Relaxed structures from a DFT study of the fcc Rh(111) / 3.6 Cl atoms per nm² / fcc Rh(111) junction

They can include metastable forms and reference structures, such as a clean host or a free molecule. Learned potentials proposed many of the starting structures, and made any amorphous part.

The stack (Cl2Rh88), relaxed in r2SCAN under constraints:
90
Lattice="8.0623 0 0 -4.0312 6.9822 0 0 0 33" pbc="T T F"
Rh 0 1.552 6.5
Rh 2.687 1.552 6.5
Rh 5.375 1.552 6.5
Rh -1.344 3.879 6.5
Rh 1.344 3.879 6.5
Rh 4.031 3.879 6.5
Rh -2.687 6.206 6.5
Rh 0 6.206 6.5
Rh 2.687 6.206 6.5
Rh 1.344 0.776 8.694
Rh 4.031 0.776 8.694
Rh 6.719 0.776 8.694
Rh 0 3.103 8.694
Rh 2.687 3.103 8.694
Rh 5.375 3.103 8.694
Rh -1.344 5.431 8.694
Rh 1.344 5.431 8.694
Rh 4.031 5.431 8.694
Rh 1.342 2.317 10.84
Rh 0.003 0.001 10.865
Rh 2.688 0.006 10.858
Rh 5.376 0 10.875
Rh -1.342 2.326 10.875
Rh 4.038 2.328 10.867
Rh -2.68 4.659 10.853
Rh 0.002 4.653 10.87
Rh 2.692 4.652 10.863
Rh 2.707 1.531 13.037
Rh 1.317 3.882 13
Rh 2.696 6.203 13.031
Rh -0.002 1.547 13.064
Rh 5.365 1.553 13.098
Rh -1.356 3.893 13.084
Rh 4.071 3.897 13.054
Rh -2.674 6.206 13.068
Rh -0.017 6.205 13.07
Cl 2.167 2.907 15.038
Rh 1.37 0.74 15.331
Rh 4.05 0.75 15.331
Rh 6.728 0.844 15.317
Rh -0.113 3.121 15.329
Rh 5.363 3.097 15.321
Rh -1.336 5.425 15.316
Rh 4.159 5.419 15.314
Cl 1.869 5.715 15.439
Rh 5.356 1.551 17.543
Rh -1.348 3.882 17.548
Rh 2.704 1.535 17.594
Rh 0.025 1.554 17.566
Rh 1.331 3.846 17.632
Rh 4.043 3.864 17.562
Rh -2.67 6.199 17.57
Rh -0.033 6.198 17.568
Rh 2.705 6.193 17.631
Rh 6.719 2.317 19.747
Rh 1.346 2.309 19.773
Rh 4.038 2.316 19.752
Rh -2.682 4.644 19.763
Rh -0.001 4.644 19.762
Rh 2.694 4.638 19.763
Rh -1.342 6.97 19.774
Rh 1.344 6.973 19.759
Rh 4.033 6.97 19.758
Rh -1.34 5.416 21.947
Rh 1.357 0.77 21.96
Rh 4.043 0.765 21.968
Rh 6.726 0.765 21.964
Rh 0.005 3.09 21.971
Rh 2.695 3.094 21.966
Rh 5.38 3.089 21.965
Rh 1.349 5.42 21.968
Rh 4.035 5.42 21.969
Rh 0.006 1.541 24.136
Rh 2.694 1.541 24.136
Rh 5.381 1.541 24.136
Rh -1.337 3.869 24.136
Rh 1.35 3.869 24.136
Rh 4.038 3.869 24.136
Rh -2.681 6.196 24.136
Rh 0.006 6.196 24.136
Rh 2.694 6.196 24.136
Rh -1.337 2.317 26.331
Rh 1.35 2.317 26.331
Rh 4.038 2.317 26.331
Rh -2.681 4.644 26.331
Rh 0.006 4.644 26.331
Rh 2.694 4.644 26.331
Rh -4.025 6.972 26.331
Rh -1.337 6.972 26.331
Rh 1.35 6.972 26.331

The stack (Cl2Rh88), relaxed in r2SCAN under constraints:
90
Lattice="8.0623 0 0 -4.0312 6.9822 0 0 0 33" pbc="T T F"
Rh 0 1.552 6.5
Rh 2.687 1.552 6.5
Rh 5.375 1.552 6.5
Rh -1.344 3.879 6.5
Rh 1.344 3.879 6.5
Rh 4.031 3.879 6.5
Rh -2.687 6.206 6.5
Rh 0 6.206 6.5
Rh 2.687 6.206 6.5
Rh 1.344 0.776 8.694
Rh 4.031 0.776 8.694
Rh 6.719 0.776 8.694
Rh 0 3.103 8.694
Rh 2.687 3.103 8.694
Rh 5.375 3.103 8.694
Rh -1.344 5.431 8.694
Rh 1.344 5.431 8.694
Rh 4.031 5.431 8.694
Rh 2.678 0.003 10.841
Rh 0.002 0.003 10.865
Rh 5.375 0.005 10.863
Rh -1.337 2.333 10.853
Rh 1.35 2.324 10.858
Rh 4.036 2.331 10.867
Rh -2.688 4.657 10.875
Rh 0 4.656 10.87
Rh 2.688 4.655 10.875
Rh 2.677 1.578 13.038
Rh -0.009 6.182 13
Rh 2.689 6.215 13.03
Rh 0.007 1.563 13.067
Rh 5.411 1.576 13.055
Rh -1.338 3.862 13.084
Rh 1.334 3.865 13.07
Rh 4.027 3.87 13.098
Rh -2.694 6.206 13.065
Cl 3.6 0.423 15.037
Rh 1.325 0.815 15.331
Rh 6.773 0.892 15.314
Rh 0 3.113 15.316
Rh 2.676 3.129 15.331
Rh 5.363 3.095 15.322
Rh -1.386 5.323 15.328
Rh 4.093 5.402 15.315
Cl 1.849 5.747 15.445
Rh -1.339 3.869 17.548
Rh 4.025 3.859 17.542
Rh 0.006 1.566 17.569
Rh 2.685 1.569 17.593
Rh 5.371 1.566 17.562
Rh 1.324 3.85 17.568
Rh -2.67 6.221 17.564
Rh -0.03 6.207 17.63
Rh 2.689 6.223 17.631
Rh 5.369 4.657 19.747
Rh 2.677 0.006 19.772
Rh 5.368 0.009 19.763
Rh 8.056 0.003 19.757
Rh -1.347 2.334 19.762
Rh 1.338 2.331 19.773
Rh 4.029 2.334 19.751
Rh -0.006 4.654 19.762
Rh 2.683 4.654 19.759
Rh -0.006 3.106 21.946
Rh 1.351 0.783 21.96
Rh 4.032 0.779 21.965
Rh 6.716 0.778 21.969
Rh 2.689 3.111 21.968
Rh 5.37 3.108 21.964
Rh -1.348 5.434 21.971
Rh 1.342 5.434 21.968
Rh 4.03 5.436 21.964
Rh -0.002 1.557 24.136
Rh 2.686 1.557 24.136
Rh 5.373 1.557 24.136
Rh -1.346 3.884 24.136
Rh 1.342 3.884 24.136
Rh 4.029 3.884 24.136
Rh -2.689 6.211 24.136
Rh -0.002 6.211 24.136
Rh 2.686 6.211 24.136
Rh -0.002 0.005 26.33
Rh 2.686 0.005 26.33
Rh 5.373 0.005 26.33
Rh -1.346 2.332 26.33
Rh 1.342 2.332 26.33
Rh 4.029 2.332 26.33
Rh -2.689 4.66 26.33
Rh -0.002 4.66 26.33
Rh 2.686 4.66 26.33

The stack (Cl2Rh88), relaxed in r2SCAN under constraints:
90
Lattice="8.0623 0 0 -4.0312 6.9822 0 0 0 33" pbc="T T F"
Rh 0 1.552 6.5
Rh 2.687 1.552 6.5
Rh 5.375 1.552 6.5
Rh -1.344 3.879 6.5
Rh 1.344 3.879 6.5
Rh 4.031 3.879 6.5
Rh -2.687 6.206 6.5
Rh 0 6.206 6.5
Rh 2.687 6.206 6.5
Rh 1.344 0.776 8.694
Rh 4.031 0.776 8.694
Rh 6.719 0.776 8.694
Rh 0 3.103 8.694
Rh 2.687 3.103 8.694
Rh 5.375 3.103 8.694
Rh -1.344 5.431 8.694
Rh 1.344 5.431 8.694
Rh 4.031 5.431 8.694
Rh 1.34 2.318 10.855
Rh 4.028 2.325 10.873
Rh 6.715 2.325 10.87
Rh 2.679 4.649 10.871
Rh -0.011 4.657 10.855
Rh 5.367 4.652 10.861
Rh -1.347 6.98 10.869
Rh 1.339 6.98 10.874
Rh 4.025 6.975 10.86
Rh 1.357 3.886 12.989
Rh -0.014 1.511 13.056
Rh 2.675 1.538 13.075
Rh 5.38 1.554 13.094
Rh -1.388 3.885 13.054
Rh 4.044 3.888 13.071
Rh -2.691 6.204 13.076
Rh -0.018 6.206 13.074
Rh 2.704 6.216 13.07
Cl 0.477 3.415 15.08
Rh 1.338 0.733 15.307
Rh 4.025 0.777 15.282
Rh 6.71 0.784 15.296
Rh 2.778 3.081 15.3
Rh 5.366 3.09 15.296
Rh -1.381 5.437 15.306
Rh 4.037 5.434 15.321
Rh 1.379 5.533 15.303
Rh -0.071 1.449 17.537
Rh 2.687 1.522 17.508
Rh 5.335 1.528 17.498
Rh -1.462 3.867 17.539
Rh 4.005 3.873 17.529
Rh -0.029 6.225 17.508
Rh 2.667 6.183 17.53
Rh -2.716 6.186 17.552
Cl 0.856 3.578 17.871
Rh 4.001 2.317 19.712
Rh -1.374 6.962 19.739
Rh 1.321 6.958 19.711
Rh 1.328 2.269 19.795
Rh 6.663 2.293 19.752
Rh 5.323 4.641 19.763
Rh -0.058 4.666 19.79
Rh 2.698 4.658 19.764
Rh 3.996 6.939 19.763
Rh 4.005 0.757 21.946
Rh 1.32 0.762 21.959
Rh 6.686 0.757 21.955
Rh -0.033 3.081 21.97
Rh 2.662 3.084 21.96
Rh 5.346 3.079 21.955
Rh -1.363 5.411 21.958
Rh 1.317 5.413 21.958
Rh 4.013 5.416 21.964
Rh -0.031 1.531 24.127
Rh 2.657 1.531 24.127
Rh 5.344 1.531 24.127
Rh -1.374 3.858 24.127
Rh 1.313 3.858 24.127
Rh 4.001 3.858 24.127
Rh -2.718 6.186 24.127
Rh -0.031 6.186 24.127
Rh 2.657 6.186 24.127
Rh 1.313 2.307 26.322
Rh 4.001 2.307 26.322
Rh 6.688 2.307 26.322
Rh -0.031 4.634 26.322
Rh 2.657 4.634 26.322
Rh 5.344 4.634 26.322
Rh -1.374 6.961 26.322
Rh 1.313 6.961 26.322
Rh 4.001 6.961 26.322

The stack (Cl2Rh88), relaxed in r2SCAN under constraints:
90
Lattice="8.0623 0 0 -4.0312 6.9822 0 0 0 33" pbc="T T F"
Rh 0 1.552 6.5
Rh 2.687 1.552 6.5
Rh 5.375 1.552 6.5
Rh -1.344 3.879 6.5
Rh 1.344 3.879 6.5
Rh 4.031 3.879 6.5
Rh -2.687 6.206 6.5
Rh 0 6.206 6.5
Rh 2.687 6.206 6.5
Rh 1.344 0.776 8.694
Rh 4.031 0.776 8.694
Rh 6.719 0.776 8.694
Rh 0 3.103 8.694
Rh 2.687 3.103 8.694
Rh 5.375 3.103 8.694
Rh -1.344 5.431 8.694
Rh 1.344 5.431 8.694
Rh 4.031 5.431 8.694
Rh 1.34 2.322 10.841
Rh 0.005 0.004 10.86
Rh 2.69 0.008 10.861
Rh 5.377 0.001 10.873
Rh -1.344 2.327 10.873
Rh 4.038 2.33 10.865
Rh -2.676 4.66 10.854
Rh 0.004 4.653 10.866
Rh 2.693 4.654 10.861
Rh 2.708 1.53 13.037
Rh 1.316 3.896 13.005
Rh 2.701 6.206 13.032
Rh -0.01 1.545 13.067
Rh 5.368 1.547 13.108
Rh -1.353 3.895 13.091
Rh 4.07 3.902 13.051
Rh -2.678 6.203 13.073
Rh -0.009 6.205 13.069
Cl 2.185 2.877 15.01
Rh 1.354 0.741 15.306
Rh 4.038 0.772 15.312
Rh 6.719 0.804 15.321
Rh -0.107 3.103 15.319
Rh 5.367 3.098 15.319
Rh -1.325 5.43 15.305
Rh 4.149 5.424 15.307
Cl 1.856 5.651 15.617
Rh 2.706 -0.001 17.517
Rh -2.666 4.632 17.534
Rh 0.023 0.002 17.56
Rh 5.366 0.017 17.593
Rh -1.343 2.328 17.556
Rh 1.339 2.323 17.598
Rh 4.05 2.324 17.554
Rh -0.028 4.628 17.576
Rh 2.728 4.632 17.625
Rh 2.696 1.544 19.742
Rh -2.676 6.2 19.742
Rh 0.004 1.541 19.755
Rh 5.381 1.539 19.754
Rh -1.345 3.868 19.763
Rh 1.349 3.875 19.757
Rh 4.04 3.874 19.752
Rh 0.003 6.199 19.752
Rh 2.702 6.206 19.777
Rh 6.726 0.774 21.943
Rh 1.355 0.771 21.958
Rh 4.036 0.772 21.96
Rh 0.014 3.1 21.963
Rh 2.7 3.097 21.957
Rh 5.392 3.102 21.956
Rh -1.333 5.427 21.957
Rh 1.352 5.424 21.961
Rh 4.045 5.424 21.963
Rh -1.334 2.322 24.129
Rh 1.354 2.322 24.129
Rh 4.041 2.322 24.129
Rh -2.677 4.65 24.129
Rh 0.01 4.65 24.129
Rh 2.698 4.65 24.129
Rh -4.021 6.977 24.129
Rh -1.334 6.977 24.129
Rh 1.354 6.977 24.129
Rh 0.01 1.547 26.323
Rh 2.698 1.547 26.323
Rh 5.385 1.547 26.323
Rh -1.334 3.874 26.323
Rh 1.354 3.874 26.323
Rh 4.041 3.874 26.323
Rh -2.677 6.201 26.323
Rh 0.01 6.201 26.323
Rh 2.698 6.201 26.323

The stack (Cl2Rh88), relaxed in r2SCAN under constraints:
90
Lattice="8.0623 0 0 -4.0312 6.9822 0 0 0 33" pbc="T T F"
Rh 0 1.552 6.5
Rh 2.687 1.552 6.5
Rh 5.375 1.552 6.5
Rh -1.344 3.879 6.5
Rh 1.344 3.879 6.5
Rh 4.031 3.879 6.5
Rh -2.687 6.206 6.5
Rh 0 6.206 6.5
Rh 2.687 6.206 6.5
Rh 1.344 0.776 8.694
Rh 4.031 0.776 8.694
Rh 6.719 0.776 8.694
Rh 0 3.103 8.694
Rh 2.687 3.103 8.694
Rh 5.375 3.103 8.694
Rh -1.344 5.431 8.694
Rh 1.344 5.431 8.694
Rh 4.031 5.431 8.694
Rh 0.002 0.002 10.88
Rh 2.695 0.006 10.87
Rh 5.38 0.002 10.867
Rh -1.346 2.33 10.864
Rh 1.341 2.33 10.862
Rh 4.033 2.331 10.867
Rh -2.687 4.655 10.857
Rh 0 4.658 10.86
Rh 2.687 4.656 10.864
Rh -0.01 1.54 13.069
Rh 2.683 1.539 13.063
Rh 5.373 1.55 13.086
Rh -1.347 3.881 13.066
Rh 1.339 3.873 13.06
Rh 4.03 3.874 13.07
Rh -2.701 6.207 13.059
Rh -0.006 6.212 13.066
Rh 2.677 6.205 13.084
Rh -0.02 3.065 15.225
Rh 2.663 3.064 15.215
Rh 1.32 5.41 15.237
Rh 4.037 5.415 15.246
Rh -1.345 5.464 15.22
Rh 1.344 0.771 15.28
Rh 4.032 0.771 15.292
Rh 6.714 0.761 15.3
Rh 5.4 3.109 15.281
Rh 0.021 0.056 17.546
Rh 2.69 0.134 17.514
Rh 6.721 2.296 17.508
Rh 1.328 2.384 17.466
Rh 4.05 2.372 17.472
Rh -2.33 4.705 17.511
Cl 0.66 4.703 17.512
Cl 3.502 4.703 17.514
Rh 5.362 0.043 17.551
Rh -0.001 1.655 19.73
Rh 2.683 1.667 19.72
Rh 5.373 1.656 19.738
Rh -2.664 6.3 19.739
Rh -1.347 3.944 19.799
Rh 1.316 3.999 19.783
Rh 4.032 3.995 19.776
Rh -0.02 6.346 19.792
Rh 2.661 6.346 19.802
Rh 1.342 0.874 21.947
Rh 2.677 3.204 21.946
Rh 4.02 0.885 21.963
Rh 6.714 0.886 21.969
Rh -0.009 3.196 21.963
Rh 5.361 3.2 21.972
Rh -1.348 5.525 21.962
Rh 1.34 5.534 21.968
Rh 4.029 5.534 21.96
Rh 0 0.096 24.129
Rh 2.687 0.096 24.129
Rh 5.375 0.096 24.129
Rh -1.344 2.424 24.129
Rh 1.343 2.424 24.129
Rh 4.031 2.424 24.129
Rh -2.688 4.751 24.129
Rh 0 4.751 24.129
Rh 2.687 4.751 24.129
Rh 0 1.648 26.323
Rh 2.687 1.648 26.323
Rh 5.375 1.648 26.323
Rh -1.344 3.975 26.323
Rh 1.343 3.975 26.323
Rh 4.031 3.975 26.323
Rh -2.688 6.303 26.323
Rh 0 6.303 26.323
Rh 2.687 6.303 26.323

The stack (Cl2Rh88), relaxed in r2SCAN under constraints:
90
Lattice="8.0623 0 0 -4.0312 6.9822 0 0 0 33" pbc="T T F"
Rh 0 1.552 6.5
Rh 2.687 1.552 6.5
Rh 5.375 1.552 6.5
Rh -1.344 3.879 6.5
Rh 1.344 3.879 6.5
Rh 4.031 3.879 6.5
Rh -2.687 6.206 6.5
Rh 0 6.206 6.5
Rh 2.687 6.206 6.5
Rh 1.344 0.776 8.694
Rh 4.031 0.776 8.694
Rh 6.719 0.776 8.694
Rh 0 3.103 8.694
Rh 2.687 3.103 8.694
Rh 5.375 3.103 8.694
Rh -1.344 5.431 8.694
Rh 1.344 5.431 8.694
Rh 4.031 5.431 8.694
Rh 2.687 0.002 10.88
Rh 5.377 0.001 10.863
Rh 1.337 2.322 10.868
Rh 4.033 2.332 10.863
Rh 6.716 2.328 10.865
Rh 0 4.65 10.86
Rh 2.688 4.652 10.867
Rh 5.373 4.654 10.865
Rh 4.028 6.98 10.861
Rh -0.008 6.205 13.047
Rh 0.008 1.56 13.06
Rh 2.694 1.552 13.07
Rh 5.38 1.556 13.073
Rh -1.345 3.878 13.081
Rh 1.343 3.881 13.073
Rh 4.032 3.88 13.083
Rh -2.684 6.21 13.071
Rh 2.689 6.211 13.069
Rh 4.019 0.804 15.228
Rh 6.758 0.799 15.247
Rh 1.341 5.396 15.199
Rh 4.037 5.442 15.233
Rh 1.344 0.789 15.267
Rh 0.008 3.084 15.29
Rh 2.681 3.097 15.271
Rh 5.367 3.099 15.31
Rh -1.356 5.423 15.266
Cl 0.904 6.662 17.206
Rh 2.667 0.029 17.494
Rh 0.058 0.114 17.496
Rh 4.027 2.336 17.503
Rh 6.709 2.325 17.513
Rh 1.355 2.352 17.499
Rh -2.66 4.642 17.512
Rh -0.051 4.565 17.514
Cl 3.147 5.003 17.798
Rh -0.021 1.576 19.733
Rh 2.686 1.561 19.717
Rh 5.372 1.566 19.76
Rh -1.357 3.88 19.759
Rh 1.299 3.87 19.777
Rh 4.018 3.858 19.789
Rh -2.689 6.224 19.764
Rh -0.026 6.202 19.801
Rh 2.669 6.236 19.818
Rh -0.007 0.014 21.978
Rh 2.677 0.018 21.976
Rh 5.363 0.01 21.962
Rh 1.331 2.333 21.968
Rh 4.013 2.342 21.967
Rh 6.704 2.336 21.974
Rh -0.016 4.66 21.981
Rh 2.666 4.66 21.981
Rh 5.361 4.672 21.972
Rh 1.329 0.786 24.134
Rh 4.016 0.786 24.134
Rh 6.703 0.786 24.134
Rh -0.015 3.114 24.134
Rh 2.672 3.114 24.134
Rh 5.36 3.114 24.134
Rh -1.359 5.441 24.134
Rh 1.329 5.441 24.134
Rh 4.016 5.441 24.134
Rh -0.015 1.562 26.328
Rh 2.672 1.562 26.328
Rh 5.36 1.562 26.328
Rh -1.359 3.889 26.328
Rh 1.329 3.889 26.328
Rh 4.016 3.889 26.328
Rh -2.703 6.217 26.328
Rh -0.015 6.217 26.328
Rh 2.672 6.217 26.328

The stack (Cl2Rh88), relaxed in r2SCAN under constraints:
90
Lattice="8.0623 0 0 -4.0312 6.9822 0 0 0 33" pbc="T T F"
Rh 0 1.552 6.5
Rh 2.687 1.552 6.5
Rh 5.375 1.552 6.5
Rh -1.344 3.879 6.5
Rh 1.344 3.879 6.5
Rh 4.031 3.879 6.5
Rh -2.687 6.206 6.5
Rh 0 6.206 6.5
Rh 2.687 6.206 6.5
Rh 1.344 0.776 8.694
Rh 4.031 0.776 8.694
Rh 6.719 0.776 8.694
Rh 0 3.103 8.694
Rh 2.687 3.103 8.694
Rh 5.375 3.103 8.694
Rh -1.344 5.431 8.694
Rh 1.344 5.431 8.694
Rh 4.031 5.431 8.694
Rh 5.376 0.003 10.861
Rh -1.342 2.325 10.861
Rh 1.343 2.327 10.856
Rh 4.031 2.325 10.859
Rh -2.685 4.656 10.859
Rh -0.002 4.657 10.855
Rh 2.688 4.654 10.859
Rh -1.344 6.981 10.856
Rh 4.03 6.98 10.861
Rh -0.001 1.547 13.069
Rh 2.686 1.551 13.056
Rh 5.376 1.557 13.053
Rh -1.347 3.88 13.074
Rh 1.345 3.879 13.065
Rh 4.033 3.884 13.082
Rh -2.688 6.203 13.087
Rh 0.001 6.216 13.073
Rh 2.689 6.202 13.067
Rh 1.354 2.31 15.214
Rh 0.01 4.673 15.207
Rh 2.686 0.029 15.275
Rh 5.381 0.02 15.268
Rh 8.043 0.001 15.292
Rh 4.037 2.34 15.251
Rh 6.701 2.303 15.277
Rh 5.355 4.642 15.298
Rh 2.693 4.655 15.283
Cl 0.02 3.699 17.384
Rh 1.263 0.687 17.501
Rh 4.066 0.78 17.497
Rh 6.72 0.782 17.51
Rh 5.392 3.107 17.496
Rh 4.02 5.413 17.506
Rh -1.406 5.469 17.513
Rh 1.41 5.537 17.513
Cl 2.59 2.552 17.806
Rh 5.36 4.645 19.732
Rh 4.003 6.976 19.744
Rh 5.373 0.008 19.76
Rh 1.317 2.304 19.83
Rh 4.05 2.33 19.792
Rh 6.702 2.31 19.758
Rh -0.001 4.655 19.798
Rh 2.683 4.695 19.778
Rh -1.35 6.972 19.767
Rh 2.685 1.542 21.991
Rh -0.009 1.55 21.96
Rh 5.361 1.552 21.972
Rh -1.352 3.876 21.955
Rh 1.338 3.88 21.968
Rh 4.025 3.882 21.964
Rh -2.694 6.204 21.955
Rh -0.008 6.208 21.965
Rh 2.679 6.213 21.977
Rh 1.335 0.772 24.135
Rh 4.022 0.772 24.135
Rh 6.71 0.772 24.135
Rh -0.009 3.1 24.135
Rh 2.679 3.1 24.135
Rh 5.366 3.1 24.135
Rh -1.352 5.427 24.135
Rh 1.335 5.427 24.135
Rh 4.022 5.427 24.135
Rh 1.335 2.324 26.33
Rh 4.022 2.324 26.33
Rh 6.71 2.324 26.33
Rh -0.009 4.651 26.33
Rh 2.679 4.651 26.33
Rh 5.366 4.651 26.33
Rh -1.353 6.979 26.33
Rh 1.335 6.979 26.33
Rh 4.022 6.979 26.33

The stack (Cl2Rh88), relaxed in r2SCAN under constraints:
90
Lattice="8.0623 0 0 -4.0312 6.9822 0 0 0 33" pbc="T T F"
Rh 0 1.552 6.5
Rh 2.687 1.552 6.5
Rh 5.375 1.552 6.5
Rh -1.344 3.879 6.5
Rh 1.344 3.879 6.5
Rh 4.031 3.879 6.5
Rh -2.687 6.206 6.5
Rh 0 6.206 6.5
Rh 2.687 6.206 6.5
Rh 1.344 0.776 8.694
Rh 4.031 0.776 8.694
Rh 6.719 0.776 8.694
Rh 0 3.103 8.694
Rh 2.687 3.103 8.694
Rh 5.375 3.103 8.694
Rh -1.344 5.431 8.694
Rh 1.344 5.431 8.694
Rh 4.031 5.431 8.694
Rh 0.001 0.006 10.869
Rh 5.377 0.001 10.862
Rh 1.345 2.329 10.861
Rh 4.031 2.328 10.866
Rh 6.717 2.327 10.866
Rh 5.371 4.649 10.864
Rh 0.002 4.651 10.861
Rh 2.69 4.655 10.867
Rh -1.346 6.977 10.876
Rh -0.007 6.214 13.044
Rh -0.001 1.543 13.06
Rh 2.687 1.548 13.073
Rh 5.374 1.553 13.084
Rh -1.347 3.874 13.074
Rh 1.34 3.876 13.068
Rh 4.032 3.879 13.083
Rh -2.684 6.203 13.067
Rh 2.688 6.208 13.077
Rh -0.003 3.064 15.248
Rh 2.68 3.095 15.224
Rh -1.369 5.425 15.235
Rh 1.359 5.451 15.194
Rh 1.337 0.763 15.266
Rh 4.03 0.778 15.26
Rh 6.742 0.779 15.284
Rh 5.384 3.115 15.296
Rh 4.037 5.446 15.27
Cl 0.106 5.208 17.257
Rh 8.053 0.002 17.508
Rh 5.453 0.1 17.516
Rh 1.272 2.223 17.502
Rh 4.092 2.286 17.499
Rh -1.339 2.353 17.51
Rh 5.341 4.659 17.521
Rh -1.384 6.978 17.52
Cl 2.676 4.054 17.621
Rh 5.379 3.13 19.742
Rh 1.333 0.781 19.778
Rh 4.016 0.77 19.768
Rh 6.723 0.797 19.756
Rh -0.016 3.114 19.766
Rh 2.664 3.127 19.825
Rh -1.371 5.439 19.797
Rh 1.325 5.48 19.828
Rh 4.034 5.477 19.772
Rh 2.68 0.022 21.98
Rh 5.366 0.025 21.986
Rh 8.049 0.018 21.979
Rh 1.33 2.348 21.981
Rh 4.022 2.348 21.973
Rh 6.704 2.348 21.974
Rh -2.696 4.671 21.981
Rh -0.011 4.669 21.97
Rh 2.677 4.676 21.985
Rh -0.011 1.569 24.141
Rh 2.677 1.569 24.141
Rh 5.364 1.569 24.141
Rh -1.354 3.896 24.141
Rh 1.333 3.896 24.141
Rh 4.021 3.896 24.141
Rh -2.698 6.223 24.141
Rh -0.011 6.223 24.141
Rh 2.677 6.223 24.141
Rh 1.333 0.793 26.335
Rh 4.021 0.793 26.335
Rh 6.708 0.793 26.335
Rh -0.011 3.12 26.335
Rh 2.677 3.12 26.335
Rh 5.364 3.12 26.335
Rh -1.354 5.448 26.335
Rh 1.333 5.448 26.335
Rh 4.021 5.448 26.335

The stack (Cl2Rh88), relaxed in r2SCAN under constraints:
90
Lattice="8.0623 0 0 -4.0312 6.9822 0 0 0 33" pbc="T T F"
Rh 0 1.552 6.5
Rh 2.687 1.552 6.5
Rh 5.375 1.552 6.5
Rh -1.344 3.879 6.5
Rh 1.344 3.879 6.5
Rh 4.031 3.879 6.5
Rh -2.687 6.206 6.5
Rh 0 6.206 6.5
Rh 2.687 6.206 6.5
Rh 1.344 0.776 8.694
Rh 4.031 0.776 8.694
Rh 6.719 0.776 8.694
Rh 0 3.103 8.694
Rh 2.687 3.103 8.694
Rh 5.375 3.103 8.694
Rh -1.344 5.431 8.694
Rh 1.344 5.431 8.694
Rh 4.031 5.431 8.694
Rh 5.374 0 10.859
Rh 8.061 0 10.861
Rh 1.347 2.329 10.857
Rh 4.031 2.328 10.858
Rh 6.718 2.326 10.856
Rh -2.687 4.658 10.856
Rh -0.001 4.656 10.858
Rh 2.687 4.656 10.86
Rh -1.346 6.981 10.861
Rh -1.342 3.882 13.04
Rh 0.01 1.548 13.074
Rh 5.373 1.546 13.07
Rh 2.686 1.551 13.057
Rh 1.344 3.877 13.087
Rh 4.027 3.877 13.078
Rh -2.696 6.2 13.064
Rh -0.006 6.201 13.076
Rh 2.681 6.2 13.086
Rh 5.362 0 15.242
Rh -1.31 2.314 15.201
Rh 5.358 4.672 15.245
Rh 0.009 0.003 15.282
Rh 2.669 0 15.276
Rh 1.359 2.309 15.294
Rh 3.996 2.309 15.264
Rh 0 4.657 15.27
Rh 2.7 4.652 15.309
Cl 5.891 3.29 17.213
Rh 1.332 0.781 17.505
Rh 3.898 0.785 17.501
Rh 0.111 3.082 17.517
Rh 2.704 3.108 17.508
Rh 1.332 5.357 17.5
Rh -1.37 5.462 17.521
Rh 4.014 5.458 17.518
Cl 6.185 0.49 17.638
Rh 2.707 4.66 19.744
Rh 0.036 0.016 19.77
Rh 2.679 0.007 19.775
Rh 5.377 0.025 19.826
Rh 1.357 2.33 19.753
Rh 4.027 2.345 19.764
Rh -1.315 2.363 19.829
Rh -2.699 4.677 19.795
Rh -0.019 4.659 19.769
Rh 1.346 0.791 21.978
Rh 4.034 0.794 21.98
Rh 6.725 0.789 21.987
Rh 0.011 3.119 21.986
Rh 2.693 3.121 21.975
Rh 5.376 3.115 21.969
Rh -1.334 5.445 21.979
Rh 1.35 5.442 21.974
Rh 4.034 5.441 21.981
Rh 0.003 1.564 24.14
Rh 2.691 1.564 24.14
Rh 5.378 1.564 24.14
Rh -1.34 3.892 24.14
Rh 1.347 3.892 24.14
Rh 4.035 3.892 24.14
Rh -2.684 6.219 24.14
Rh 0.003 6.219 24.14
Rh 2.691 6.219 24.14
Rh 0.003 0.013 26.335
Rh 2.691 0.013 26.335
Rh 5.378 0.013 26.335
Rh -1.34 2.34 26.335
Rh 1.347 2.34 26.335
Rh 4.035 2.34 26.335
Rh -2.684 4.667 26.335
Rh 0.003 4.667 26.335
Rh 2.691 4.667 26.335
